Relaxed crystal structures

Ba4Ir6O19 (I23), relaxed in r2SCAN:
{"group": "I23", "cell": {"a": 9.435}, "sites": [["Ba", "8c", 0.1544, 0.1544, 0.1544], ["Ir", "12e", 0.1597, 0.5, 0], ["O", "2a", 0, 0, 0], ["O", "12d", 0.3634, 0, 0], ["O", "24f", -0.0093, 0.2962, 0.3467]]}
